Relaxed structures from a DFT study of the recoil ejection of TiO from the surface of initially bare TiN(100), then modified (N replaced by O: 1.4 per nm²)

They can include metastable forms, forms that only their symmetry keeps from distorting, and reference structures, such as a clean host or a free molecule. Many lattices were held, and may come from another functional. Learned potentials proposed many of the starting structures, and made any amorphous part.

A slab (31 N, 1 O and 32 Ti atoms), relaxed in r2SCAN with the first 32 atoms held:
64
Lattice="8.4487 0 0 0 8.4487 0 0 0 20.4" pbc="T T F"
N 0 0 2
Ti 2.112 0 2
N 4.224 0 2
Ti 6.337 0 2
Ti 0 2.112 2
N 2.112 2.112 2
Ti 4.224 2.112 2
N 6.337 2.112 2
N 0 4.224 2
Ti 2.112 4.224 2
N 4.224 4.224 2
Ti 6.337 4.224 2
Ti 0 6.337 2
N 2.112 6.337 2
Ti 4.224 6.337 2
N 6.337 6.337 2
Ti 0 0 4.112
N 2.112 0 4.112
Ti 4.224 0 4.112
N 6.337 0 4.112
N 0 2.112 4.112
Ti 2.112 2.112 4.112
N 4.224 2.112 4.112
Ti 6.337 2.112 4.112
Ti 0 4.224 4.112
N 2.112 4.224 4.112
Ti 4.224 4.224 4.112
N 6.337 4.224 4.112
N 0 6.337 4.112
Ti 2.112 6.337 4.112
N 4.224 6.337 4.112
Ti 6.337 6.337 4.112
Ti 6.337 0 6.192
Ti 2.112 0 6.312
N 4.23 0 6.261
N 8.443 0 6.261
N 2.112 2.118 6.262
Ti 4.244 2.093 6.281
N 6.337 2.107 6.261
Ti 8.43 2.093 6.281
N 0.006 4.224 6.262
Ti 2.112 4.224 6.259
N 4.218 4.224 6.262
Ti 6.337 4.224 6.312
N 2.112 6.331 6.262
N 6.337 6.342 6.261
Ti 4.243 6.356 6.281
Ti 8.43 6.356 6.281
Ti 0.107 0 8.295
Ti 4.118 0 8.295
Ti 2.112 2.143 8.297
Ti 6.337 2.221 8.294
Ti 0.031 4.225 8.297
Ti 4.193 4.225 8.297
Ti 6.337 6.228 8.294
Ti 2.112 6.306 8.297
O 6.337 0 8.351
N 2.112 0 8.492
N 4.243 2.094 8.466
N 8.43 2.094 8.466
N 2.112 4.225 8.47
N 6.337 4.224 8.491
N 4.243 6.355 8.467
N 8.43 6.355 8.466
